Relaxed crystal structures

Ba2Fe4AsP3 (Amm2), relaxed in r2SCAN:
{"group": "Amm2", "cell": {"a": 5.467, "b": 5.673, "c": 12.821}, "sites": [["Ba", "2a", 0, 0, -0.0005], ["Ba", "2b", 0.5, 0, 0.5], ["Fe", "8f", 0.2543, 0.2467, 0.2539], ["As", "2a", 0, 0, 0.647], ["P", "2a", 0, 0, 0.3486], ["P", "2b", 0.5, 0, 0.1551], ["P", "2b", 0.5, 0, 0.8503]]}

Fe6As2P (Amm2), relaxed in r2SCAN:
{"group": "Amm2", "cell": {"a": 3.262, "b": 11.116, "c": 6.265}, "sites": [["Fe", "2a", 0, 0, 0], ["Fe", "2b", 0.5, 0, 0.3346], ["Fe", "4d", 0, 0.1243, 0.6228], ["Fe", "4e", 0.5, 0.1795, 0.947], ["As", "4d", 0, 0.1748, 0.2583], ["P", "2b", 0.5, 0, 0.7297]]}
